Relaxed crystal structures

Ba2La(CO3)3F (P21/m), relaxed in r2SCAN:
{"group": "P2_1/m", "cell": {"a": 6.656, "b": 5.118, "c": 13.144, "beta": 102.64}, "sites": [["Ba", "2e", 0.2152, 0.25, 0.4251], ["Ba", "2e", 0.2742, 0.25, 0.0835], ["La", "2e", 0.2262, 0.25, 0.7384], ["C", "2e", 0.6681, 0.25, 0.372], ["C", "2e", 0.7459, 0.25, 0.0718], ["C", "2e", 0.7856, 0.25, 0.7734], ["O", "2e", 0.611, 0.25, 0.799], ["O", "2e", 0.8083, 0.25, 0.3171], ["O", "2e", 0.8664, 0.25, 0.0086], ["O", "4f", 0.1221, 0.5338, 0.2375], ["O", "4f", 0.3215, 0.5322, 0.8989], ["O", "4f", 0.4016, 0.5309, 0.6039], ["F", "2e", 0.9814, 0.25, 0.5711]]}

Th3CO4 (R-3m), relaxed in r2SCAN:
{"group": "R-3m", "cell": {"a": 3.905, "c": 28.941}, "sites": [["Th", "3a", 0, 0, 0], ["Th", "6c", 0, 0, 0.2198], ["C", "3b", 0, 0, 0.5], ["O", "6c", 0, 0, 0.0853], ["O", "6c", 0, 0, 0.3049]]}

CaPa2CO4 (R-3m), relaxed in r2SCAN:
{"group": "R-3m", "cell": {"a": 3.82, "c": 27.378}, "sites": [["Ca", "3a", 0, 0, 0], ["Pa", "6c", 0, 0, 0.2216], ["C", "3b", 0, 0, 0.5], ["O", "6c", 0, 0, 0.0954], ["O", "6c", 0, 0, 0.2959]]}

ThPa2C2O3 (R3m), relaxed in r2SCAN:
{"group": "R3m", "cell": {"a": 3.858, "c": 27.825}, "sites": [["Th", "3a", 0, 0, 0], ["Pa", "3a", 0, 0, 0.2157], ["Pa", "3a", 0, 0, 0.7785], ["C", "3a", 0, 0, 0.5094], ["C", "3a", 0, 0, 0.0938], ["O", "3a", 0, 0, 0.9108], ["O", "3a", 0, 0, 0.3], ["O", "3a", 0, 0, 0.6945]]}

ThRuC2 (P41), relaxed in r2SCAN:
{"group": "P4_1", "cell": {"a": 3.894, "c": 15.421}, "sites": [["Th", "4a", 0.3651, 0.3622, 0.9035], ["Ru", "4a", 0.8438, 0.8672, 1.0002], ["C", "4a", 0.3473, 0.8542, 0.0439], ["C", "4a", 0.1378, 0.8405, 0.1173]]}

Si3CO4 (Cmcm), relaxed in r2SCAN:
{"group": "Cmcm", "cell": {"a": 13.61, "b": 4.867, "c": 11.602}, "sites": [["Si", "8g", 0.1872, 0.4274, 0.25], ["Si", "16h", 0.1162, 0.8946, 0.1222], ["C", "8g", 0.18, 0.0483, 0.25], ["O", "16h", 0.1337, 0.563, 0.1364], ["O", "8e", 0.1598, 0, 0], ["O", "8f", 0, 0.9604, 0.1252]]}

Si3CO4 (C2/c), relaxed in r2SCAN:
{"group": "C2/c", "cell": {"a": 14.336, "b": 11.853, "c": 5.225, "beta": 101.78}, "sites": [["Si", "8f", 0.1151, 0.0616, 0.3209], ["Si", "8f", 0.293, 0.0664, 0.0867], ["Si", "8f", 0.1146, 0.193, 0.7973], ["C", "8f", 0.1599, 0.0707, 1.0114], ["O", "8f", 0.1447, 0.1699, 0.515], ["O", "8f", 0.3303, 0.0104, 0.3717], ["O", "8f", 0.3398, 0.1897, 0.0835], ["O", "4e", 0, 0.0558, 0.25], ["O", "4e", 0, 0.2033, 0.75]]}

Hf3CO4 (R-3m), relaxed in r2SCAN:
{"group": "R-3m", "cell": {"a": 3.445, "c": 26.49}, "sites": [["Hf", "3a", 0, 0, 0], ["Hf", "6c", 0, 0, 0.2179], ["C", "3b", 0, 0, 0.5], ["O", "6c", 0, 0, 0.0858], ["O", "6c", 0, 0, 0.3033]]}

HfO2 (Fm-3m), relaxed in r2SCAN:
{"group": "Fm-3m", "cell": {"a": 5.058}, "sites": [["Hf", "4a", 0, 0, 0], ["O", "8c", 0.25, 0.25, 0.25]]}

Hf3CO4 (Pnma), relaxed in r2SCAN:
{"group": "Pnma", "cell": {"a": 9.534, "b": 6.273, "c": 5.847}, "sites": [["Hf", "8d", 0.1693, 0.9976, -0.009], ["Hf", "4c", 0.0018, 0.25, 0.5727], ["O", "8d", 0.3857, 0.0275, 0.1297], ["O", "4c", 0.1906, 0.25, 0.3193], ["C", "4c", 0.5011, 0.25, 0.5432], ["O", "4c", 0.2855, 0.25, 0.7925]]}

Lu2O2(CO3) (Cmcm), relaxed in r2SCAN:
{"group": "Cmcm", "cell": {"a": 3.676, "b": 6.769, "c": 14.778}, "sites": [["Lu", "8f", 0, 0.3354, 0.0925], ["O", "8f", 0, 0.3381, 0.9422], ["O", "8f", 0, 0.9792, 0.173], ["C", "4c", 0, 0.0682, 0.25], ["O", "4c", 0, 0.2549, 0.25]]}
